Relaxed crystal structures

Mg6Cu7 (R-3m), relaxed in r2SCAN:
{"group": "R-3m", "cell": {"a": 5.005, "c": 27.159}, "sites": [["Mg", "6c", 0, 0, 0.1674], ["Mg", "6c", 0, 0, 0.3455], ["Mg", "6c", 0, 0, 0.4484], ["Cu", "3a", 0, 0, 0], ["Cu", "18h", 0.1662, 0.8338, 0.7418]]}

RhCu2Be3 (P-3m1), relaxed in r2SCAN:
{"group": "P-3m1", "cell": {"a": 3.822, "c": 4.712}, "sites": [["Rh", "1a", 0, 0, 0], ["Cu", "2d", "1/3", "2/3", 0.3356], ["Be", "1b", 0, 0, 0.5], ["Be", "2d", "1/3", "2/3", 0.8328]]}

RhCuBe2 (P4/mmm), relaxed in r2SCAN:
{"group": "P4/mmm", "cell": {"a": 2.785, "c": 5.256}, "sites": [["Rh", "1a", 0, 0, 0], ["Cu", "1b", 0, 0, 0.5], ["Be", "2h", 0.5, 0.5, 0.2395]]}

RhCu3Be4 (P4/mmm), relaxed in r2SCAN:
{"group": "P4/mmm", "cell": {"a": 5.349, "c": 2.756}, "sites": [["Rh", "1a", 0, 0, 0], ["Cu", "1c", 0.5, 0.5, 0], ["Cu", "2f", 0, 0.5, 0], ["Be", "4k", 0.2506, 0.2506, 0.5]]}

Zr3NbCu8Si8 (P4/mmm), relaxed in r2SCAN:
{"group": "P4/mmm", "cell": {"a": 5.242, "c": 10.246}, "sites": [["Nb", "1a", 0, 0, 0], ["Zr", "1c", 0.5, 0.5, 0], ["Zr", "2e", 0, 0.5, 0.5], ["Cu", "8r", 0.2502, 0.2502, 0.249], ["Si", "2g", 0, 0, 0.3887], ["Si", "2h", 0.5, 0.5, 0.3887], ["Si", "4i", 0, 0.5, 0.1107]]}

HfCu2Si2 (P-3m1), relaxed in r2SCAN:
{"group": "P-3m1", "cell": {"a": 3.947, "c": 5.879}, "sites": [["Hf", "1a", 0, 0, 0], ["Cu", "2d", "1/3", "2/3", 0.6827], ["Si", "2d", "1/3", "2/3", 0.2739]]}
